Relaxed structures: R-3m RbHoO2(10-11) on Pnma Bi2S3(100)

4 cells of RbHoO2(10-11) on 2 of Bi2S3(100), with [2-31-1] along [010]; the film is strained by +2.7% and −4.5% in the plane and +0.6% along its normal. The learned potential PET-MAD placed the film on the substrate, for up to three pairs of terminations. DFT then relaxed up to 6 Å on each side of the interface, with the rest of the substrate held and the rest of the film rigid, and the same atoms of each slab alone.

The interface (32 Bi, 28 Ho, 56 O, 28 Rb and 48 S atoms), relaxed in r2SCAN+rVV10:
192
Lattice="7.9724 0 0 0 11.1017 0 0 0 60.48" pbc="T T F"
S 0.989 2.112 7.438
S 4.975 2.112 7.438
Bi 2.981 0.486 8.196
Bi 6.967 0.486 8.196
S 2.98 5.05 8.396
S 6.966 5.05 8.396
S 0.99 9.658 9.417
S 4.976 9.658 9.417
Bi 0.987 3.841 9.61
Bi 4.973 3.841 9.61
Bi 2.984 7.551 10.184
Bi 6.97 7.551 10.184
S 2.982 1.465 10.54
S 6.968 1.465 10.54
S 0.989 6.193 11.366
S 4.975 6.193 11.366
Bi 0.99 10.809 11.771
Bi 4.976 10.809 11.771
S 2.984 9.006 12.415
S 6.97 9.006 12.415
S 0.997 3.408 13.23
S 4.983 3.408 13.23
Bi 2.99 5.189 13.843
Bi 6.976 5.189 13.843
S 2.99 0.631 14.28
S 6.976 0.631 14.28
S 0.997 6.979 15.111
S 4.983 6.979 15.111
Bi 0.997 1.936 15.502
Bi 4.983 1.936 15.502
Bi 2.99 9.166 15.834
Bi 6.976 9.166 15.834
S 2.99 4.123 16.225
S 6.976 4.123 16.225
S 0.997 10.471 17.056
S 4.983 10.471 17.056
Bi 0.997 5.913 17.493
Bi 4.983 5.913 17.493
S 2.99 7.694 18.106
S 6.976 7.694 18.106
S 0.997 2.143 18.919
S 4.983 2.143 18.919
Bi 2.99 0.362 19.533
Bi 6.976 0.362 19.533
S 2.99 4.92 19.969
S 6.976 4.92 19.969
S 0.997 9.674 20.801
S 4.983 9.674 20.801
Bi 0.997 3.615 21.192
Bi 4.983 3.615 21.192
Bi 2.99 7.487 21.523
Bi 6.976 7.487 21.523
S 2.99 1.428 21.915
S 6.976 1.428 21.915
S 0.997 6.182 22.746
S 4.983 6.182 22.746
Bi 0.997 10.739 23.183
Bi 4.983 10.739 23.183
S 2.99 8.958 23.796
S 6.976 8.958 23.796
S 1.13 3.561 24.509
S 5.194 3.556 24.636
Bi 7.207 5.347 25.281
Bi 3.37 5.492 25.409
S 3.228 0.631 25.622
S 7.045 0.627 25.588
S 1.194 7.052 26.571
Bi 1.222 2.16 26.659
Bi 5.084 2.048 26.751
S 5.117 6.95 26.764
Bi 7.121 9.509 27.171
Bi 3.292 9.173 27.43
S 3.125 4.031 27.64
S 7.197 4.139 27.628
S 1.16 10.658 28.308
S 5.24 10.539 28.715
Bi 1.101 5.849 28.828
S 7.228 7.576 29.665
S 2.986 7.758 29.675
Bi 5.088 6.185 29.923
Rb 7.154 2.049 30.153
Rb 0.683 9.87 31.198
O 7.341 4.401 31.746
O 5.151 6.942 31.895
O 1.152 1.528 32.029
O 3.111 9.873 32.196
Ho 7.227 6.356 32.733
Ho 5.025 9.14 32.748
Ho 3.095 0.804 32.813
Ho 1.153 3.564 32.801
O 5.195 0.174 33.471
O 3.187 3.004 33.524
O 1.202 5.748 33.547
O 7.139 8.525 33.45
Rb 5.863 2.979 33.75
Rb 3.855 5.715 33.938
Rb 7.822 0.227 34.099
Rb 1.863 8.46 34.08
O 0.53 3.132 34.829
O 6.539 5.905 34.761
O 4.53 8.677 34.8
O 2.544 0.385 34.864
Ho 6.555 8.043 35.617
Ho 4.576 10.833 35.642
Ho 2.598 2.522 35.658
Ho 0.572 5.27 35.655
O 4.595 1.857 36.441
O 0.577 7.404 36.447
O 6.569 10.168 36.44
O 2.585 4.644 36.457
Rb 7.255 1.909 37.096
Rb 5.262 4.684 37.096
Rb 3.269 7.46 37.096
Rb 1.276 10.235 37.096
O 1.918 1.999 37.762
O 7.897 4.774 37.762
O 5.904 7.55 37.762
O 3.911 10.325 37.762
Ho 3.938 1.362 38.58
Ho 1.945 4.137 38.58
Ho 7.924 6.913 38.58
Ho 5.931 9.688 38.58
O 5.956 0.72 39.399
O 3.963 3.496 39.399
O 1.97 6.271 39.399
O 7.949 9.047 39.399
Rb 0.624 0.809 40.064
Rb 6.603 3.584 40.064
Rb 4.61 6.36 40.064
Rb 2.617 9.135 40.064
O 3.259 0.899 40.729
O 1.266 3.674 40.729
O 7.245 6.45 40.729
O 5.252 9.225 40.729
Ho 5.279 0.262 41.547
Ho 3.286 3.037 41.547
Ho 1.293 5.813 41.547
Ho 7.272 8.588 41.547
O 5.304 2.396 42.366
O 3.311 5.171 42.366
O 1.318 7.947 42.366
O 7.297 10.722 42.366
Rb 7.944 2.485 43.031
Rb 5.951 5.26 43.031
Rb 3.958 8.036 43.031
Rb 1.965 10.811 43.031
O 2.607 2.575 43.697
O 0.614 5.35 43.697
O 6.593 8.125 43.697
O 4.6 10.901 43.697
Ho 4.627 1.938 44.514
Ho 2.634 4.713 44.514
Ho 0.641 7.488 44.514
Ho 6.62 10.264 44.514
O 6.645 1.296 45.333
O 4.652 4.072 45.333
O 2.659 6.847 45.333
O 0.666 9.622 45.333
Rb 1.313 1.385 45.999
Rb 7.292 4.16 45.999
Rb 5.299 6.936 45.999
Rb 3.306 9.711 45.999
O 3.984 1.437 46.671
O 1.989 4.213 46.662
O 7.971 6.988 46.671
O 5.976 9.764 46.662
Ho 5.993 0.786 47.483
Ho 3.996 3.579 47.483
Ho 2.007 6.337 47.483
Ho 0.01 9.13 47.483
O 0.087 0.192 48.318
O 6.048 2.942 48.294
O 4.073 5.743 48.318
O 2.061 8.493 48.294
Rb 0.737 3.12 49.238
Rb 4.723 8.671 49.238
Rb 2.726 0.353 49.291
Rb 6.712 5.904 49.291
O 5.4 0.288 49.644
O 3.387 3.126 49.62
O 1.414 5.838 49.644
O 7.373 8.677 49.62
Ho 5.426 2.49 50.34
Ho 1.44 8.04 50.34
Ho 3.517 5.325 50.408
Ho 7.503 10.876 50.408
O 7.28 1.775 51.307
O 5.36 4.456 51.303
O 3.294 7.326 51.307
O 1.374 10.007 51.303
Rb 7.324 3.842 52.993
Rb 3.338 9.393 52.993

The strained slab of R-3m RbHoO2(10-11) alone (28 Ho, 56 O and 28 Rb atoms), relaxed in r2SCAN+rVV10:
112
Lattice="7.9724 0 0 0 11.1017 0 0 0 36" pbc="T T F"
Rb 4.979 4.788 6.975
Rb 0.993 10.339 6.975
O 1.305 1.485 8.341
O 5.291 7.036 8.341
O 7.189 4.355 8.36
O 3.203 9.906 8.36
Ho 1.079 3.494 9.198
Ho 5.066 9.045 9.198
Ho 3.172 0.786 9.265
Ho 7.159 6.337 9.265
O 3.194 2.992 9.925
O 7.18 8.543 9.925
O 5.206 0.137 9.961
O 1.22 5.688 9.961
Rb 7.851 0.155 10.398
Rb 5.869 2.904 10.357
Rb 3.864 5.706 10.398
Rb 1.883 8.455 10.357
O 2.555 0.34 11.282
O 0.545 3.083 11.258
O 6.541 5.891 11.282
O 4.531 8.633 11.258
Ho 2.598 2.489 12.088
Ho 0.606 5.245 12.09
Ho 6.585 8.039 12.088
Ho 4.593 10.796 12.09
O 4.595 1.829 12.883
O 2.603 4.604 12.894
O 0.609 7.38 12.883
O 6.589 10.155 12.894
Rb 7.271 1.883 13.544
Rb 5.278 4.658 13.544
Rb 3.285 7.433 13.544
Rb 1.292 10.209 13.544
O 1.935 1.972 14.21
O 7.914 4.748 14.21
O 5.921 7.523 14.21
O 3.928 10.299 14.21
Ho 3.954 1.335 15.027
Ho 1.961 4.111 15.027
Ho 7.941 6.886 15.027
Ho 5.947 9.662 15.027
O 5.973 0.694 15.846
O 3.98 3.469 15.846
O 1.987 6.245 15.846
O 7.966 9.02 15.846
Rb 0.64 0.783 16.512
Rb 6.62 3.558 16.512
Rb 4.626 6.334 16.512
Rb 2.633 9.109 16.512
O 3.276 0.873 17.177
O 1.283 3.648 17.177
O 7.262 6.423 17.177
O 5.269 9.199 17.177
Ho 5.296 0.236 17.995
Ho 3.303 3.011 17.995
Ho 1.309 5.787 17.995
Ho 7.289 8.562 17.995
O 5.321 2.37 18.814
O 3.328 5.145 18.814
O 1.335 7.921 18.814
O 7.314 10.696 18.814
Rb 7.961 2.458 19.479
Rb 5.968 5.234 19.479
Rb 3.975 8.009 19.479
Rb 1.981 10.785 19.479
O 2.624 2.548 20.145
O 0.631 5.324 20.145
O 6.61 8.099 20.145
O 4.617 10.874 20.145
Ho 4.644 1.911 20.962
Ho 2.651 4.687 20.962
Ho 0.657 7.462 20.962
Ho 6.637 10.238 20.962
O 6.662 1.27 21.781
O 4.669 4.045 21.781
O 2.676 6.821 21.781
O 0.683 9.596 21.781
Rb 1.329 1.359 22.447
Rb 7.309 4.134 22.447
Rb 5.316 6.91 22.447
Rb 3.323 9.685 22.447
O 4.001 1.411 23.119
O 2.006 4.187 23.11
O 0.015 6.962 23.119
O 5.992 9.738 23.11
Ho 6.01 0.76 23.931
Ho 4.013 3.553 23.93
Ho 2.023 6.311 23.931
Ho 0.026 9.104 23.93
O 6.064 2.916 24.741
O 2.078 8.466 24.741
O 0.104 0.166 24.766
O 4.09 5.717 24.766
Rb 2.743 0.327 25.739
Rb 0.753 3.094 25.686
Rb 6.729 5.878 25.739
Rb 4.739 8.644 25.686
O 5.417 0.261 26.092
O 3.403 3.1 26.068
O 1.43 5.812 26.092
O 7.389 8.651 26.068
Ho 5.443 2.463 26.788
Ho 1.456 8.014 26.788
Ho 3.534 5.299 26.856
Ho 7.52 10.85 26.856
O 7.297 1.748 27.755
O 5.377 4.429 27.751
O 3.311 7.299 27.755
O 1.39 9.98 27.751
Rb 7.341 3.815 29.441
Rb 3.355 9.366 29.441
